Relaxed structures from a DFT study of Rh (Fm-3m); in compression along [111]

They can include metastable forms, forms that only their symmetry keeps from distorting, and reference structures, such as a clean host or a free molecule. Many lattices were held, and may come from another functional.

The crystal (Rh), relaxed in r2SCAN with its compressive strain held at 0.8% and its other strains free:
{"group": "R-3m", "cell": {"a": 2.692, "c": 6.529}, "sites": [["Rh", "3a", 0, 0, 0]]}

The crystal (Rh), relaxed in r2SCAN with its compressive strain held at 2% and its other strains free:
{"group": "R-3m", "cell": {"a": 2.7, "c": 6.45}, "sites": [["Rh", "3a", 0, 0, 0]]}

The crystal (Rh), relaxed in r2SCAN with its compressive strain held at 4% and its other strains free:
{"group": "R-3m", "cell": {"a": 2.714, "c": 6.319}, "sites": [["Rh", "3a", 0, 0, 0]]}

The crystal (Rh), relaxed in r2SCAN with its compressive strain held at 6% and its other strains free:
{"group": "R-3m", "cell": {"a": 2.731, "c": 6.187}, "sites": [["Rh", "3a", 0, 0, 0]]}

The crystal (Rh), relaxed in r2SCAN with its compressive strain held at 8% and its other strains free:
{"group": "R-3m", "cell": {"a": 2.751, "c": 6.056}, "sites": [["Rh", "3a", 0, 0, 0]]}

The crystal (Rh), relaxed in r2SCAN with its compressive strain held at 10% and its other strains free:
{"group": "R-3m", "cell": {"a": 2.778, "c": 5.924}, "sites": [["Rh", "3a", 0, 0, 0]]}

The crystal (Rh), relaxed in r2SCAN with its compressive strain held at 12% and its other strains free:
{"group": "R-3m", "cell": {"a": 2.81, "c": 5.792}, "sites": [["Rh", "3a", 0, 0, 0]]}

The crystal (Rh), relaxed in r2SCAN with its compressive strain held at 14% and its other strains free:
{"group": "R-3m", "cell": {"a": 2.852, "c": 5.661}, "sites": [["Rh", "3a", 0, 0, 0]]}

The crystal (Rh), relaxed in r2SCAN with its compressive strain held at 18% and its other strains free:
{"group": "R-3m", "cell": {"a": 3.007, "c": 5.397}, "sites": [["Rh", "3a", 0, 0, 0]]}

The crystal (Rh), relaxed in r2SCAN with its compressive strain held at 17% and its other strains free:
{"group": "R-3m", "cell": {"a": 2.948, "c": 5.463}, "sites": [["Rh", "3a", 0, 0, 0]]}

The crystal (Rh), relaxed in r2SCAN with its compressive strain held at 16.5% and its other strains free:
{"group": "R-3m", "cell": {"a": 2.927, "c": 5.496}, "sites": [["Rh", "3a", 0, 0, 0]]}

The crystal (Rh), relaxed in r2SCAN with its compressive strain held at 15.05% and its other strains free:
{"group": "R-3m", "cell": {"a": 2.881, "c": 5.592}, "sites": [["Rh", "3a", 0, 0, 0]]}

The crystal (Rh), relaxed in r2SCAN with its compressive strain held at 15.53% and its other strains free:
{"group": "R-3m", "cell": {"a": 2.895, "c": 5.56}, "sites": [["Rh", "3a", 0, 0, 0]]}

The crystal (Rh), relaxed in r2SCAN with its compressive strain held at 16% and its other strains free:
{"group": "R-3m", "cell": {"a": 2.91, "c": 5.529}, "sites": [["Rh", "3a", 0, 0, 0]]}

The crystal (Rh), relaxed in PBEsol with its compressive strain held at 0.8% and its other strains free:
{"group": "R-3m", "cell": {"a": 2.678, "c": 6.495}, "sites": [["Rh", "3a", 0, 0, 0]]}

The crystal (Rh), relaxed in PBEsol with its compressive strain held at 2% and its other strains free:
{"group": "R-3m", "cell": {"a": 2.685, "c": 6.417}, "sites": [["Rh", "3a", 0, 0, 0]]}

The crystal (Rh), relaxed in PBEsol with its compressive strain held at 4% and its other strains free:
{"group": "R-3m", "cell": {"a": 2.699, "c": 6.286}, "sites": [["Rh", "3a", 0, 0, 0]]}

The crystal (Rh), relaxed in PBEsol with its compressive strain held at 6% and its other strains free:
{"group": "R-3m", "cell": {"a": 2.716, "c": 6.155}, "sites": [["Rh", "3a", 0, 0, 0]]}

The crystal (Rh), relaxed in PBEsol with its compressive strain held at 8% and its other strains free:
{"group": "R-3m", "cell": {"a": 2.736, "c": 6.024}, "sites": [["Rh", "3a", 0, 0, 0]]}

The crystal (Rh), relaxed in PBEsol with its compressive strain held at 10% and its other strains free:
{"group": "R-3m", "cell": {"a": 2.762, "c": 5.893}, "sites": [["Rh", "3a", 0, 0, 0]]}

The crystal (Rh), relaxed in PBEsol with its compressive strain held at 12% and its other strains free:
{"group": "R-3m", "cell": {"a": 2.793, "c": 5.762}, "sites": [["Rh", "3a", 0, 0, 0]]}

The crystal (Rh), relaxed in PBEsol with its compressive strain held at 14% and its other strains free:
{"group": "R-3m", "cell": {"a": 2.833, "c": 5.631}, "sites": [["Rh", "3a", 0, 0, 0]]}

The crystal (Rh), relaxed in PBEsol with its compressive strain held at 16% and its other strains free:
{"group": "R-3m", "cell": {"a": 2.887, "c": 5.5}, "sites": [["Rh", "3a", 0, 0, 0]]}

The crystal (Rh), relaxed in PBEsol with its compressive strain held at 18% and its other strains free:
{"group": "R-3m", "cell": {"a": 2.981, "c": 5.369}, "sites": [["Rh", "3a", 0, 0, 0]]}

The crystal (Rh), relaxed in PBEsol with its compressive strain held at 17% and its other strains free:
{"group": "R-3m", "cell": {"a": 2.923, "c": 5.435}, "sites": [["Rh", "3a", 0, 0, 0]]}

The crystal (Rh), relaxed in PBEsol with its compressive strain held at 16.5% and its other strains free:
{"group": "R-3m", "cell": {"a": 2.906, "c": 5.467}, "sites": [["Rh", "3a", 0, 0, 0]]}

The crystal (Rh), relaxed in PBEsol with its compressive strain held at 15.08% and its other strains free:
{"group": "R-3m", "cell": {"a": 2.862, "c": 5.56}, "sites": [["Rh", "3a", 0, 0, 0]]}

The crystal (Rh), relaxed in RPBE with its compressive strain held at 0.8% and its other strains free:
{"group": "R-3m", "cell": {"a": 2.729, "c": 6.621}, "sites": [["Rh", "3a", 0, 0, 0]]}

The crystal (Rh), relaxed in RPBE with its compressive strain held at 2% and its other strains free:
{"group": "R-3m", "cell": {"a": 2.737, "c": 6.541}, "sites": [["Rh", "3a", 0, 0, 0]]}

The crystal (Rh), relaxed in RPBE with its compressive strain held at 4% and its other strains free:
{"group": "R-3m", "cell": {"a": 2.751, "c": 6.407}, "sites": [["Rh", "3a", 0, 0, 0]]}

The crystal (Rh), relaxed in RPBE with its compressive strain held at 6% and its other strains free:
{"group": "R-3m", "cell": {"a": 2.767, "c": 6.274}, "sites": [["Rh", "3a", 0, 0, 0]]}

The crystal (Rh), relaxed in RPBE with its compressive strain held at 8% and its other strains free:
{"group": "R-3m", "cell": {"a": 2.789, "c": 6.14}, "sites": [["Rh", "3a", 0, 0, 0]]}

The crystal (Rh), relaxed in RPBE with its compressive strain held at 10% and its other strains free:
{"group": "R-3m", "cell": {"a": 2.814, "c": 6.007}, "sites": [["Rh", "3a", 0, 0, 0]]}

The crystal (Rh), relaxed in RPBE with its compressive strain held at 12% and its other strains free:
{"group": "R-3m", "cell": {"a": 2.846, "c": 5.873}, "sites": [["Rh", "3a", 0, 0, 0]]}

The crystal (Rh), relaxed in RPBE with its compressive strain held at 14% and its other strains free:
{"group": "R-3m", "cell": {"a": 2.888, "c": 5.74}, "sites": [["Rh", "3a", 0, 0, 0]]}

The crystal (Rh), relaxed in RPBE with its compressive strain held at 16% and its other strains free:
{"group": "R-3m", "cell": {"a": 2.945, "c": 5.606}, "sites": [["Rh", "3a", 0, 0, 0]]}

The crystal (Rh), relaxed in RPBE with its compressive strain held at 18% and its other strains free:
{"group": "R-3m", "cell": {"a": 3.05, "c": 5.473}, "sites": [["Rh", "3a", 0, 0, 0]]}

The crystal (Rh), relaxed in RPBE with its compressive strain held at 17% and its other strains free:
{"group": "R-3m", "cell": {"a": 2.987, "c": 5.54}, "sites": [["Rh", "3a", 0, 0, 0]]}

The crystal (Rh), relaxed in RPBE with its compressive strain held at 16.5% and its other strains free:
{"group": "R-3m", "cell": {"a": 2.965, "c": 5.573}, "sites": [["Rh", "3a", 0, 0, 0]]}

The crystal (Rh), relaxed in RPBE with its compressive strain held at 15.05% and its other strains free:
{"group": "R-3m", "cell": {"a": 2.918, "c": 5.67}, "sites": [["Rh", "3a", 0, 0, 0]]}
